Relaxed surfaces of HfTiIr2Pt4 (I4/mmm)

Miller indices refer to the conventional cell with roughly a = 5.5 Å, c = 7.8 Å. A slab's termination, or an adsorbate's site, needn't be the most stable one. Unless it was free, the lattice is the bulk crystal's, which may come from another functional.

A (101) slab (2 Hf, 4 Ir, 8 Pt and 2 Ti atoms), relaxed in RPBE with the first 8 atoms held:
16
Lattice="5.5981 0 0 -2.799 4.9183 0 0 0 21.9047" pbc="T T F"
Pt 1.4 0.866 9.802
Pt 4.199 0.866 9.802
Ti 0 3.325 9.802
Ir 2.799 3.325 9.802
Ir 0 1.732 12.103
Hf 2.799 1.732 12.103
Pt -1.4 4.192 12.103
Pt 1.4 4.192 12.103
Hf 0 0.013 7.498
Pt -1.373 2.528 7.551
Pt 1.373 2.528 7.551
Ir 0 4.872 7.62
Ir 2.799 0.11 14.331
Ti 0 0.157 14.267
Pt -1.408 2.498 14.394
Pt 1.408 2.498 14.394

A (101) slab (2 Hf, 4 Ir, 8 Pt and 2 Ti atoms), relaxed in RPBE with the first 8 atoms held:
16
Lattice="5.5981 0 0 -2.799 4.9183 0 0 0 21.9047" pbc="T T F"
Hf 0 0.013 6.248
Pt -1.373 2.528 6.301
Pt 1.373 2.528 6.301
Ir 0 4.872 6.37
Pt 1.4 0.866 8.552
Pt 4.199 0.866 8.552
Ti 0 3.325 8.552
Ir 2.799 3.325 8.552
Pt -1.4 4.112 10.84
Pt 1.4 4.112 10.84
Ir 0 1.653 10.861
Hf 2.799 1.658 10.954
Ti 0 0.083 13.017
Ir 2.799 0.015 13.11
Pt 1.401 2.424 13.183
Pt 4.197 2.424 13.183

A (101) slab (2 Hf, 4 Ir, 8 Pt and 2 Ti atoms), relaxed in RPBE with the first 8 atoms held:
16
Lattice="5.5981 0 0 -2.799 4.9183 0 0 0 21.9047" pbc="T T F"
Ir 2.799 0.11 6.324
Pt -1.408 2.498 6.261
Pt 1.408 2.498 6.261
Ti 0 0.157 6.387
Ir 0 1.732 8.552
Hf 2.799 1.732 8.552
Pt -1.4 4.192 8.552
Pt 1.4 4.192 8.552
Pt 1.388 0.944 10.853
Pt 4.21 0.944 10.853
Ir 2.799 3.404 10.862
Ti 0 3.425 11.01
Ir 2.799 0.052 13.082
Hf 0 0.086 13.159
Pt -1.38 2.602 13.151
Pt 1.38 2.602 13.151

A (101) slab with CO added as an adsorbate (1 C, 2 Hf, 4 Ir, 1 O, 8 Pt and 2 Ti atoms), relaxed in RPBE with the first 8 atoms held:
18
Lattice="5.5981 0 0 -2.799 4.9183 0 0 0 21.9047" pbc="T T F"
Hf 0 0.013 6.248
Pt -1.373 2.528 6.301
Pt 1.373 2.528 6.301
Ir 0 4.872 6.37
Pt 1.4 0.866 8.552
Pt 4.199 0.866 8.552
Ti 0 3.325 8.552
Ir 2.799 3.325 8.552
Ir 0 1.703 10.866
Hf 2.799 1.717 10.927
Pt -1.396 4.173 10.873
Pt 1.397 4.173 10.875
Ti 0 0.11 13.006
Pt 1.405 2.454 13.165
Pt 4.196 2.454 13.164
Ir 0 4.87 13.295
C 2.801 0.163 15.138
O 2.805 0.289 16.296

A (101) slab with CO added as an adsorbate (1 C, 2 Hf, 4 Ir, 1 O, 8 Pt and 2 Ti atoms), relaxed in RPBE with the first 8 atoms held:
18
Lattice="5.5981 0 0 -2.799 4.9183 0 0 0 21.9047" pbc="T T F"
Ir 2.799 0.11 6.324
Pt -1.408 2.498 6.261
Pt 1.408 2.498 6.261
Ti 0 0.157 6.387
Ir 0 1.732 8.552
Hf 2.799 1.732 8.552
Pt -1.4 4.192 8.552
Pt 1.4 4.192 8.552
Pt 1.401 0.882 10.883
Pt 4.195 0.882 10.883
Ti 0 3.332 10.923
Ir 2.798 3.369 10.857
Hf -0.002 0.098 13.145
Pt -1.373 2.624 13.114
Pt 1.37 2.624 13.115
Ir 2.798 0.192 13.307
C 2.798 0.083 15.157
O 2.798 0.017 16.321
